Relaxed structures from a DFT study of a Ge dangling bond (backed by three Ge) near the interface of Al2O3 on Ge(001)

They can include metastable forms and reference structures, such as a clean host or a free molecule. Learned potentials proposed many of the starting structures, and made any amorphous part.

A reaction's end (Al52FGe96H4O90, net moment 1 μB), relaxed in r2SCAN:
243
Lattice="11.3521 0 0 0 11.3521 0 0.9681 0.4424 29.8057" pbc="T T T"
O 8.514 8.783 0.101
Ge 5.026 10.568 0.438
Ge 2.078 1.968 0.527
Ge 4.406 4.238 0.474
Ge 7.499 1.42 0.702
Ge 10.603 4.876 0.729
Ge 1.08 6.542 0.809
Ge 7.47 7.463 0.828
Ge 9.885 9.727 0.876
Ge 3.368 0.325 1.9
Ge 5.99 2.942 1.912
Ge 0.314 3.039 1.92
Ge 3.091 5.746 1.949
Ge 5.843 8.8 1.993
Ge 8.862 5.864 2.095
Ge 0.254 8.48 2.063
Ge 8.79 0.068 2.211
Ge 1.775 10.122 3.219
Ge 4.483 7.25 3.337
Ge 10.309 1.557 3.393
Ge 7.36 4.413 3.366
Ge 4.664 1.595 3.503
Ge 1.781 4.309 3.463
Ge 10.21 7.234 3.618
Ge 7.355 9.998 3.553
Ge 0.388 0.134 4.779
Ge 8.829 2.98 4.781
Ge 5.956 5.852 4.782
Ge 3.105 8.683 4.764
Ge 6.011 0.132 4.919
Ge 3.186 2.946 4.902
Ge 0.34 5.748 4.869
Ge 8.794 8.642 4.979
Ge 1.725 7.241 6.241
Ge 4.55 10.044 6.244
Ge 1.768 1.513 6.286
Ge 7.454 1.567 6.277
Ge 4.584 4.424 6.258
Ge 10.251 4.354 6.258
Ge 7.371 7.19 6.308
Ge 10.28 10.103 6.253
Ge 8.875 0.152 7.697
Ge 0.319 2.943 7.676
Ge 6.009 2.991 7.666
Ge 3.158 5.831 7.67
Ge 8.837 5.77 7.675
Ge 0.305 8.643 7.667
Ge 5.963 8.641 7.685
Ge 3.179 11.448 7.692
Ge 4.608 1.538 9.091
Ge 10.288 1.547 9.133
Ge 1.743 4.385 9.092
Ge 7.438 4.368 9.103
Ge 4.565 7.225 9.11
Ge 10.24 7.207 9.098
Ge 1.745 10.039 9.074
Ge 7.414 10.064 9.085
Ge 3.162 2.933 10.503
Ge 8.834 2.948 10.527
Ge 6.03 5.812 10.482
Ge 11.676 5.801 10.53
Ge 3.13 8.631 10.501
Ge 8.809 8.624 10.509
Ge 0.388 11.473 10.5
Ge 6.039 11.499 10.537
Ge 10.297 10.053 11.843
Ge 4.641 4.341 11.858
Ge 10.249 4.353 11.934
Ge 4.543 10.068 11.875
Ge 1.782 1.505 11.989
Ge 7.483 1.528 12.014
Ge 1.738 7.241 11.964
Ge 7.384 7.215 11.968
Ge 3.243 5.768 13.236
Ge 8.822 5.76 13.342
Ge 5.904 8.682 13.319
Ge 11.632 8.696 13.349
Ge 8.993 11.424 13.349
Ge 11.634 2.888 13.361
Ge 6 2.954 13.374
Ge 3.175 11.382 13.422
Ge 1.826 4.324 14.583
Ge 7.4 10.092 14.643
Ge 10.199 7.269 14.698
Ge 7.468 4.305 14.826
Ge 4.514 7.198 14.756
Ge 1.656 10.071 14.895
Ge 10.346 1.475 14.962
Ge 4.436 1.003 15.307
Ge 11.78 5.844 15.843
Ge 6.809 0.789 15.88
Ge 6.283 6.043 16.007
Ge 2.977 2.747 16.074
Ge 8.573 8.535 16.069
Ge 8.526 2.557 16.183
Ge 2.779 8.3 16.172
H 3.995 11.325 16.397
Ge 0.62 0.366 16.564
O 7.526 7.161 16.68
O 1.485 7.029 16.838
H 11.08 5.106 16.997
O 1.641 1.916 17.081
O 9.099 9.452 17.42
O 6.138 3.199 17.489
O 3.535 9.072 17.502
F 6.873 0.363 17.597
O 3.367 3.635 17.569
O 5.678 5.883 17.703
O 8.784 2.543 17.932
O 6.432 9.071 18.13
O 11.623 11.003 18.083
Al 4.975 4.252 18.227
Al 1.773 3.206 18.593
Al 0.964 6.759 18.629
Al 6.535 7.312 18.603
Al 4.766 9.172 18.697
O 1.719 5.14 18.846
Al 6.916 2.436 18.914
O 11.387 3.108 19
Al 8.255 9.359 18.998
O 1.206 8.347 19.18
O 10.718 6.205 19.35
O 8.084 7.559 19.416
Al 11.624 9.788 19.407
Al 9.85 2.237 19.518
O 5.574 1.521 19.553
O 5.021 7.688 19.615
O 4.431 4.716 19.805
O 9.991 9.174 19.868
O 4.412 10.418 19.893
O 8.16 1.76 20.082
O 6.908 3.871 20.052
Al 11.123 4.584 20.104
O 7.567 10.62 20.057
O 2.482 3.026 20.215
Al 9.738 7.437 20.348
Al 5.924 11.387 20.26
Al 2.74 4.913 20.361
O 10.271 0.684 20.552
O 9.696 3.721 20.669
O 1.33 10.694 20.686
O 2.961 6.551 21.12
Al 3.067 10.489 21.08
Al 5.639 4.416 21.173
Al 8.529 0.32 21.26
Al 8.117 3.207 21.325
O 1.04 4.952 21.301
Al 4.523 7.519 21.319
Al 11.609 0.44 21.653
O 5.621 6.124 21.698
O 11.145 7.364 21.73
O 8.74 6.983 21.841
Al 2.698 2.411 21.878
Al 1.379 6.593 21.947
O 3.393 0.657 22.035
O 3.481 9.009 22.008
O 6.159 11.464 22.043
O 4.478 3.372 22.075
O 6.189 8.488 22.148
O 0.934 1.908 22.306
Al 7.038 6.949 22.32
O 8.544 1.751 22.413
O 7.217 4.261 22.447
O 8.466 10.363 22.636
Al 4.829 0.585 23.112
Al 10.009 7.109 23.07
Al 6.711 9.896 23.086
O 11.23 10.897 23.151
O 2.516 3.258 23.514
O 1.687 6.696 23.611
Al 4.236 3.496 23.829
Al 3.801 9.069 23.772
Al 9.696 10.272 23.948
O 5.049 10.372 23.936
Al 0.832 2.693 24.029
O 7.346 6.459 24.002
Al 8.759 1.872 24.119
Al 7.078 4.589 24.164
O 9.967 8.476 24.177
O 4.775 1.859 24.316
O 10.341 5.798 24.252
O 10.224 2.883 24.362
O 4.388 7.599 24.389
O 7.317 2.753 24.647
O 5.259 4.786 24.564
O 2.53 10.012 24.646
Al 0.996 10.912 24.556
Al 12.084 5.923 24.743
O 7.12 9.162 24.831
O 8.973 11.637 24.936
O 1.263 1.235 25.044
O 12.149 4.228 25.186
Al 9.905 4.371 25.381
Al 4.884 6.36 25.447
Al 7.614 7.514 25.383
O 11.177 10.077 25.593
O 8.133 4.708 25.717
Al 10.694 8.27 25.945
Al 5.131 1.508 26.055
O 6.535 0.418 26.18
O 11.993 6.983 26.161
Al 6.383 10.014 26.26
O 3.69 0.584 26.441
Al 7.268 3.245 26.39
O 9.018 7.669 26.418
Al 3.219 10.147 26.361
O 6.314 6.926 26.487
O 2.74 3.091 26.623
Al 2.088 1.439 26.721
O 3.765 5.883 26.733
Al 8.365 11.727 26.698
O 5.584 3.023 26.852
Al 0.893 3.829 26.963
O 10.422 4.019 27.048
O 2.747 8.504 26.967
O 4.857 9.621 26.985
O 8.425 2.16 27.07
O 1.675 10.973 27.229
Al 2.137 6.822 27.271
O 7.889 10.002 27.311
Al 11.243 10.584 27.429
O 9.97 0.408 27.53
O 11.935 2.16 27.512
Al 3.489 4.318 27.578
O 10.69 8.922 27.672
Al 10.121 2.271 27.785
O 1.778 5.069 27.862
Al 8.952 8.706 27.935
Al 6.381 6.849 28.288
Al 3.869 8.626 28.436
O 6.265 5.207 28.887
O 7.987 7.497 28.906
H 5.55 10.523 28.891
O 2.623 1.364 29.011
O 2.537 7.326 28.975
Al 2.12 11.054 28.992
O 5.227 7.796 29.097
H 10.983 5.039 29.166
O 11.75 10.826 29.307
O 3.968 3.772 29.366
O 9.68 2.565 29.491
O 3.268 9.922 29.47
O 7.333 0.735 29.706

A reaction's end (Al52FGe96H4O90, net moment 1 μB), relaxed in r2SCAN:
243
Lattice="11.3521 0 0 0 11.3521 0 0.9681 0.4424 29.8057" pbc="T T T"
O 8.533 8.726 0.079
Ge 5.019 10.574 0.437
Ge 2.064 1.955 0.513
Ge 4.396 4.219 0.488
Ge 7.48 1.417 0.697
Ge 10.589 4.879 0.741
Ge 1.074 6.538 0.818
Ge 7.456 7.437 0.844
Ge 9.885 9.704 0.875
Ge 3.349 0.322 1.901
Ge 5.975 2.93 1.931
Ge 0.294 3.027 1.914
Ge 3.075 5.734 1.963
Ge 5.829 8.799 1.988
Ge 8.843 5.85 2.115
Ge 0.238 8.468 2.085
Ge 8.773 0.056 2.196
Ge 1.75 10.124 3.233
Ge 4.463 7.253 3.343
Ge 10.282 1.552 3.393
Ge 7.334 4.41 3.386
Ge 4.628 1.596 3.516
Ge 1.75 4.302 3.47
Ge 10.179 7.231 3.635
Ge 7.329 10 3.555
Ge 0.355 0.136 4.792
Ge 8.796 2.97 4.792
Ge 5.925 5.854 4.797
Ge 3.075 8.68 4.773
Ge 5.971 0.127 4.925
Ge 3.149 2.947 4.92
Ge 0.305 5.744 4.883
Ge 8.761 8.646 4.991
Ge 1.721 1.523 6.308
Ge 7.41 1.564 6.283
Ge 4.547 4.428 6.273
Ge 10.207 4.357 6.274
Ge 1.688 7.244 6.25
Ge 7.328 7.203 6.328
Ge 4.501 10.05 6.263
Ge 10.243 10.107 6.27
Ge 8.825 0.156 7.707
Ge 0.27 2.952 7.703
Ge 5.964 2.985 7.678
Ge 3.117 5.836 7.682
Ge 8.784 5.774 7.694
Ge 0.263 8.643 7.683
Ge 5.916 8.657 7.709
Ge 3.119 11.452 7.718
Ge 4.558 1.537 9.112
Ge 10.211 1.566 9.149
Ge 1.705 4.397 9.114
Ge 7.373 4.375 9.119
Ge 4.505 7.243 9.126
Ge 10.188 7.216 9.116
Ge 1.665 10.06 9.111
Ge 7.368 10.084 9.113
Ge 3.108 2.927 10.525
Ge 5.952 5.819 10.49
Ge 11.628 5.809 10.547
Ge 8.748 8.625 10.529
Ge 3.075 8.662 10.522
Ge 11.621 11.483 10.536
Ge 5.991 0.167 10.577
Ge 8.761 2.958 10.554
Ge 4.57 4.36 11.881
Ge 10.205 4.351 11.946
Ge 4.526 10.051 11.913
Ge 10.142 10.105 11.912
Ge 1.698 1.509 11.998
Ge 7.313 7.214 11.971
Ge 1.665 7.285 11.974
Ge 7.41 1.574 12.073
Ge 3.127 5.766 13.23
Ge 8.783 5.785 13.33
Ge 11.55 2.871 13.4
Ge 5.968 3.057 13.449
Ge 5.906 8.687 13.378
Ge 11.554 8.764 13.354
Ge 3.163 11.435 13.409
Ge 8.754 11.388 13.477
Ge 1.653 4.413 14.608
Ge 4.477 7.132 14.723
Ge 10.051 7.377 14.694
Ge 4.54 1.563 14.84
Ge 7.556 4.344 14.925
Ge 1.664 10.108 14.869
Ge 6.977 10.334 14.883
Ge 10.297 1.38 14.982
Ge 11.594 5.93 15.844
Ge 2.935 2.922 16.044
Ge 8.404 8.746 15.979
Ge 6.272 6.092 16.07
Ge 2.729 8.259 16.056
Ge 8.467 2.375 16.212
Ge 0.677 0.371 16.549
Ge 6.249 1.191 16.599
O 1.398 7.05 16.83
O 7.262 7.48 16.766
O 1.606 2.003 17.004
H 10.941 5.171 17.011
O 9.137 9.557 17.332
O 6.066 3.033 17.413
O 3.511 9.072 17.357
O 3.416 3.682 17.599
O 5.799 5.86 17.791
O 8.776 2.494 18.031
O 11.791 10.961 18.083
F 3.626 1.062 18.325
Al 5.116 4.264 18.382
O 6.27 9.411 18.445
O 6.129 0.903 18.634
H 4.567 1.043 18.557
Al 1.833 3.126 18.58
Al 1.025 6.767 18.61
Al 6.59 7.542 18.585
Al 4.526 9.121 18.703
Al 7.103 2.461 18.871
O 1.636 5.096 18.89
O 11.42 3.06 19.018
Al 8.727 9.398 19.007
O 1.47 8.298 19.238
O 10.771 6.233 19.352
O 8.185 7.701 19.38
Al 11.894 9.757 19.386
Al 9.888 2.238 19.566
O 4.986 7.658 19.571
O 6.507 3.873 19.707
O 4.307 4.78 19.848
O 10.287 9.093 19.826
Al 6.207 10.851 19.784
O 4.382 10.414 19.877
Al 11.222 4.589 20.042
O 7.967 10.617 19.975
O 8.08 1.926 20.273
O 2.476 3.009 20.251
Al 2.662 4.904 20.391
Al 9.845 7.409 20.372
O 10.25 0.753 20.569
O 9.753 3.774 20.683
O 1.385 10.709 20.722
Al 5.585 4.408 21.122
Al 3.122 10.506 21.103
O 2.947 6.539 21.155
Al 4.5 7.465 21.279
Al 8.321 0.355 21.37
O 1.03 4.95 21.355
Al 11.589 0.443 21.644
Al 8.377 3.143 21.568
O 6.324 11.625 21.555
O 5.639 6.101 21.68
O 8.796 6.918 21.8
O 11.178 7.375 21.777
Al 2.719 2.358 21.886
O 3.491 0.67 21.988
O 4.585 3.251 22.044
Al 1.396 6.592 21.993
O 3.543 8.99 21.985
O 6.312 8.449 22.086
O 0.974 1.87 22.345
O 7.247 4.236 22.322
Al 7.09 6.89 22.263
O 8.709 1.694 22.555
O 8.433 10.354 22.725
Al 5.09 0.652 22.81
Al 10.022 7.078 23.086
O 11.267 10.872 23.148
Al 6.826 9.684 23.209
O 2.605 3.22 23.512
O 1.743 6.689 23.648
Al 3.924 9.122 23.724
O 5.236 10.422 23.666
Al 4.332 3.411 23.802
O 7.428 6.413 23.948
Al 9.763 10.25 23.97
Al 0.912 2.674 24.059
Al 7.117 4.565 24.105
O 4.937 1.772 24.204
O 9.965 8.45 24.188
Al 8.867 1.829 24.267
O 10.384 5.772 24.255
O 10.293 2.88 24.41
O 4.499 7.647 24.368
O 5.306 4.769 24.498
Al 1.071 10.899 24.541
O 7.395 2.769 24.582
O 2.644 10.032 24.612
Al 12.131 5.901 24.758
O 7.132 9.038 24.903
O 9.054 11.571 24.996
O 1.317 1.215 25.063
O 0.87 4.212 25.189
Al 9.94 4.373 25.401
Al 4.893 6.346 25.416
Al 7.671 7.382 25.416
O 11.253 10.04 25.576
O 8.16 4.714 25.692
Al 5.21 1.421 25.966
Al 10.726 8.247 25.954
O 12.01 6.962 26.165
O 6.608 11.684 26.161
Al 7.308 3.231 26.346
Al 6.456 9.935 26.337
O 3.743 0.568 26.405
O 9.067 7.605 26.445
Al 3.256 10.133 26.36
O 6.338 6.831 26.477
O 2.764 3.085 26.655
O 3.757 5.869 26.689
Al 8.414 11.666 26.737
Al 2.148 1.423 26.765
O 5.648 2.939 26.759
O 8.506 2.132 26.943
Al 0.922 3.811 26.97
O 2.764 8.492 26.957
O 4.886 9.586 26.955
O 10.457 4.024 27.054
O 1.723 10.955 27.231
Al 2.142 6.821 27.275
O 7.95 9.946 27.355
Al 11.29 10.564 27.436
O 11.953 2.143 27.508
Al 3.469 4.339 27.603
O 10.005 11.73 27.569
O 10.731 8.903 27.661
Al 10.152 2.255 27.783
O 1.781 5.073 27.868
Al 9.009 8.645 27.984
Al 6.401 6.791 28.287
Al 3.878 8.593 28.439
O 6.242 5.154 28.872
O 8.002 7.436 28.913
H 5.546 10.529 28.889
O 2.645 1.342 28.975
O 2.545 7.315 28.975
Al 2.15 11.026 29.006
O 5.25 7.765 29.058
H 10.976 5.06 29.171
O 11.783 10.787 29.308
O 9.624 2.578 29.448
O 3.961 3.765 29.355
O 3.308 9.9 29.462
O 7.322 0.742 29.672

A reaction's end (Al52FGe96H4O90, net moment 1 μB), relaxed in r2SCAN:
243
Lattice="11.3521 0 0 0 11.3521 0 0.9681 0.4424 29.8057" pbc="T T T"
O 8.532 8.746 0.088
Ge 5.025 10.572 0.424
Ge 2.071 1.959 0.526
Ge 4.405 4.23 0.489
Ge 7.487 1.422 0.69
Ge 10.6 4.877 0.734
Ge 1.083 6.539 0.816
Ge 7.468 7.444 0.833
Ge 9.888 9.706 0.881
Ge 3.362 0.318 1.897
Ge 5.982 2.931 1.926
Ge 0.304 3.032 1.92
Ge 3.083 5.736 1.965
Ge 5.835 8.795 1.977
Ge 8.854 5.852 2.104
Ge 0.247 8.468 2.083
Ge 8.78 0.063 2.195
Ge 1.763 10.12 3.228
Ge 4.474 7.253 3.339
Ge 10.292 1.553 3.393
Ge 7.347 4.409 3.376
Ge 4.642 1.589 3.511
Ge 1.763 4.301 3.472
Ge 7.336 9.996 3.545
Ge 10.191 7.224 3.631
Ge 0.367 0.132 4.785
Ge 8.809 2.974 4.787
Ge 5.939 5.85 4.788
Ge 3.089 8.678 4.771
Ge 5.984 0.119 4.923
Ge 3.164 2.938 4.915
Ge 0.317 5.738 4.882
Ge 8.772 8.642 4.981
Ge 1.7 7.238 6.244
Ge 1.737 1.512 6.302
Ge 7.425 1.56 6.272
Ge 4.563 4.422 6.263
Ge 10.223 4.351 6.275
Ge 7.346 7.193 6.318
Ge 4.519 10.039 6.265
Ge 10.254 10.102 6.258
Ge 8.844 0.158 7.694
Ge 0.289 2.942 7.698
Ge 5.976 2.973 7.667
Ge 3.129 5.826 7.669
Ge 8.803 5.771 7.692
Ge 0.273 8.636 7.671
Ge 5.939 8.641 7.705
Ge 3.132 11.438 7.715
Ge 4.565 1.533 9.103
Ge 10.244 1.546 9.147
Ge 7.402 4.348 9.104
Ge 1.72 4.388 9.107
Ge 4.526 7.219 9.113
Ge 10.207 7.214 9.115
Ge 1.68 10.037 9.105
Ge 7.392 10.083 9.095
Ge 3.102 2.906 10.524
Ge 8.805 2.945 10.549
Ge 5.963 5.77 10.465
Ge 11.647 5.803 10.54
Ge 3.088 8.629 10.507
Ge 8.786 8.654 10.523
Ge 11.652 11.462 10.543
Ge 6.002 11.506 10.551
Ge 4.58 4.323 11.87
Ge 7.33 7.205 11.885
Ge 4.494 10.075 11.879
Ge 1.688 1.496 12.024
Ge 7.435 1.544 12.034
Ge 10.25 4.337 11.951
Ge 1.698 7.251 11.981
Ge 10.206 10.088 11.956
Ge 3.148 5.716 13.243
Ge 5.814 8.582 13.249
Ge 8.827 5.837 13.25
Ge 6.019 3.03 13.396
Ge 11.659 8.761 13.4
Ge 3.16 11.435 13.437
Ge 11.516 2.823 13.462
Ge 8.851 11.469 13.485
Ge 1.758 4.279 14.637
Ge 7.253 9.959 14.612
Ge 4.402 7.176 14.728
Ge 10.183 7.291 14.663
Ge 4.673 1.503 14.801
Ge 7.514 4.461 14.778
Ge 1.675 10.159 14.994
Ge 10.07 1.572 15.178
Ge 11.661 5.794 15.822
Ge 6.223 6.105 15.979
Ge 8.569 8.544 16.029
Ge 3.092 2.806 16.117
Ge 2.702 8.24 16.189
Ge 6.033 11.367 16.153
Ge 8.026 2.699 16.428
Ge 0.561 0.457 16.604
O 7.471 7.228 16.683
O 1.348 7.006 16.791
H 10.937 5.077 16.973
O 1.753 1.942 17.114
F 4.621 10.621 17.07
H 6.929 0.491 17.274
O 6.426 3.122 17.334
O 9.144 9.489 17.356
O 3.608 3.557 17.646
O 5.784 5.848 17.713
O 3.535 8.406 17.664
O 8.765 2.46 18.105
O 6.519 9.182 18.123
O 11.712 11.031 18.125
Al 5.247 4.242 18.391
Al 6.61 7.374 18.543
Al 1.84 3.176 18.593
Al 0.978 6.76 18.583
Al 4.78 9.222 18.552
O 1.702 5.102 18.8
Al 7.073 2.411 18.98
O 11.423 3.08 19.027
Al 8.365 9.379 18.965
O 5.821 1.246 19.142
O 1.207 8.329 19.191
O 10.743 6.199 19.34
O 8.161 7.587 19.371
Al 11.679 9.794 19.407
Al 9.89 2.245 19.586
O 5.173 7.774 19.6
O 6.585 3.942 19.705
O 4.373 4.804 19.824
O 10.046 9.189 19.851
O 4.43 10.398 19.863
O 7.71 10.655 20.028
Al 11.198 4.596 20.074
O 2.51 3.034 20.231
Al 6.013 11.271 20.174
Al 2.72 4.963 20.329
Al 9.788 7.449 20.324
O 8.113 1.897 20.358
O 10.263 0.703 20.572
O 9.783 3.744 20.744
O 1.358 10.699 20.706
Al 5.625 4.438 21.13
O 2.975 6.618 21.065
Al 3.107 10.482 21.063
Al 4.564 7.535 21.237
O 1.084 5 21.289
Al 8.524 11.658 21.353
Al 8.411 3.11 21.64
Al 11.623 0.444 21.664
O 5.662 6.133 21.693
O 11.176 7.4 21.72
O 8.783 6.975 21.813
Al 2.735 2.401 21.87
Al 1.419 6.656 21.921
O 3.461 0.663 21.997
O 3.536 9.015 21.998
O 6.264 11.527 21.952
O 4.578 3.304 22.059
O 6.253 8.512 22.135
O 0.974 1.903 22.325
O 7.256 4.211 22.339
Al 7.081 6.979 22.285
O 8.803 1.655 22.592
O 8.497 10.337 22.685
Al 4.922 0.611 23.041
Al 10.046 7.108 23.053
Al 6.768 9.864 23.128
O 11.272 10.892 23.165
O 2.587 3.253 23.5
O 1.732 6.721 23.588
Al 4.309 3.463 23.81
Al 3.868 9.079 23.754
O 5.127 10.394 23.865
O 7.406 6.438 23.956
Al 9.76 10.248 23.978
Al 0.908 2.693 24.053
Al 7.118 4.587 24.104
O 10.395 5.786 24.226
O 10.006 8.455 24.183
O 4.844 1.83 24.306
Al 8.871 1.829 24.303
O 10.299 2.893 24.433
O 4.447 7.617 24.404
O 5.312 4.778 24.527
O 7.381 2.763 24.583
O 2.597 10.018 24.641
Al 1.054 10.91 24.565
Al 12.144 5.926 24.718
O 7.145 9.116 24.853
O 9.033 11.561 25.012
O 1.324 1.232 25.058
O 0.881 4.24 25.184
Al 9.947 4.403 25.395
Al 4.909 6.347 25.441
Al 7.655 7.462 25.38
O 11.228 10.062 25.594
O 8.167 4.715 25.68
Al 10.73 8.253 25.946
Al 5.183 1.468 26.051
O 12.029 6.974 26.143
O 6.586 11.728 26.194
Al 7.312 3.244 26.34
Al 6.429 9.97 26.289
O 9.058 7.633 26.418
Al 3.252 10.139 26.367
O 3.731 0.575 26.456
O 6.351 6.877 26.477
O 2.772 3.091 26.661
O 3.779 5.876 26.721
Al 2.132 1.435 26.762
O 5.66 2.981 26.822
Al 8.401 11.673 26.751
O 8.517 2.145 26.929
Al 0.922 3.835 26.962
O 2.762 8.504 26.974
O 4.885 9.597 26.972
O 10.46 4.052 27.053
O 1.704 10.967 27.236
Al 2.153 6.828 27.274
O 7.923 9.955 27.342
Al 11.274 10.567 27.445
O 11.947 2.163 27.498
Al 3.477 4.342 27.613
O 9.993 11.739 27.592
O 10.724 8.9 27.667
Al 10.15 2.273 27.775
O 1.787 5.082 27.873
Al 8.993 8.658 27.955
Al 6.405 6.817 28.284
Al 3.892 8.611 28.442
O 6.253 5.181 28.885
O 8.013 7.448 28.907
H 5.552 10.533 28.875
O 2.623 1.355 28.996
O 2.56 7.319 28.981
Al 2.146 11.034 29.004
O 5.26 7.784 29.078
H 10.984 5.047 29.168
O 11.781 10.789 29.317
O 9.622 2.597 29.444
O 3.967 3.768 29.37
O 3.307 9.913 29.47
O 7.329 0.744 29.671
